Relaxed point defects in Nb3Al2C (P4132)

Each is one defect in a periodic cell, named by the atoms that it adds and removes. Nearby atoms may have rearranged, and its site needn't be the most stable one. Unless it was free, the lattice is the bulk crystal's, which may come from another functional.

One interstitial Co atom (Al32C16CoNb48), relaxed in r2SCAN with the lattice free:
97
Lattice="7.1205 7.1049 7.105 -7.1213 7.1238 -7.123 -7.1221 7.1057 7.1058" pbc="T T T"
Al -5.86 5.876 -4.839
C -4.449 9.77 -4.435
Nb -6.482 8.692 -4.004
Co -4.449 8.39 -3.053
Al -3.971 6.274 -3.042
Nb -5.033 11.019 -2.688
Nb -7.455 9.813 -1.474
Nb -2.136 7.441 -0.952
Al -4.927 8.377 -0.938
C -6.228 11.565 -0.904
Al -10.185 10.181 -0.523
Al -3.037 10.174 -0.541
Nb -4.449 5.634 -0.299
Nb -11.568 12.776 -0.322
Nb -4.451 12.763 -0.335
Nb -0.886 5.042 0.297
Nb -8.01 12.145 0.296
Nb -0.889 12.142 0.298
Al -6.706 7.596 0.581
C -2.644 6.249 0.863
Nb -5.659 10.373 0.905
C -9.792 13.345 0.876
C -2.672 13.343 0.862
Al -1.308 2.309 1.24
Al -8.419 9.423 1.265
Al -1.28 9.402 1.259
Nb -10.987 15.129 1.422
Nb -3.884 15.125 1.43
Nb -3.864 7.983 1.497
Nb -3.245 4.473 2.082
Nb -10.361 11.536 2.068
Nb -3.235 11.567 2.08
Al -5.823 5.845 2.294
Al 1.283 5.848 2.266
Al -5.835 12.964 2.26
Nb -8.565 13.915 2.628
Nb -1.454 6.799 2.664
C -4.438 9.782 2.661
C 2.661 9.78 2.658
Nb -1.493 13.898 2.655
Al -0.526 4.106 3.037
Al -7.601 11.176 3.018
Al -0.497 11.181 3.038
Nb -6.226 8.584 3.248
Nb 0.88 8.574 3.224
Nb -6.199 15.705 3.218
Nb -9.537 16.445 3.749
Nb -2.7 16.328 3.841
Nb -2.658 9.217 3.867
Al 3.057 6.612 4.044
Al -4.064 13.732 4.04
Al -4.055 6.615 4.07
C -8.01 8.004 4.437
C -0.889 8.003 4.437
Nb -5.017 10.994 4.426
C -7.976 15.1 4.407
C -0.923 15.139 4.446
Nb -5.015 18.116 4.421
Nb 2.086 10.943 4.458
Al -2.286 4.839 4.832
Al -9.314 11.86 4.845
Al -2.277 11.954 4.818
Nb 0.319 6.224 5.006
Nb -6.794 13.351 4.999
Nb 0.359 13.392 4.999
Nb -7.429 9.792 5.63
Nb -0.323 9.777 5.642
Nb -7.406 16.891 5.648
Al -4.835 8.396 5.829
Al 2.277 8.371 5.825
Al -4.835 15.506 5.814
Nb -2.096 7.435 6.216
Nb 5.022 7.426 6.206
C -6.222 11.565 6.201
C 0.866 11.577 6.192
Nb -2.105 14.547 6.195
C -6.227 18.684 6.203
Al 4.046 10.146 6.595
Al -3.06 10.174 6.592
Nb -4.45 12.77 6.776
Nb -0.891 12.143 7.399
Al -6.633 7.621 7.579
Al 0.509 7.609 7.602
Al -6.623 14.728 7.593
Nb -5.661 10.361 7.975
Nb 1.468 10.358 7.968
C -2.677 13.345 7.981
Nb -5.664 17.466 7.979
Al -1.251 9.403 8.334
Nb -3.882 15.12 8.552
Nb -3.238 11.571 9.185
C 2.672 9.804 9.741
Nb -1.471 13.916 9.754
Al -0.469 11.2 10.131
Nb -2.673 16.299 10.962
Al -2.266 11.967 11.925
Nb 0.321 13.339 12.119
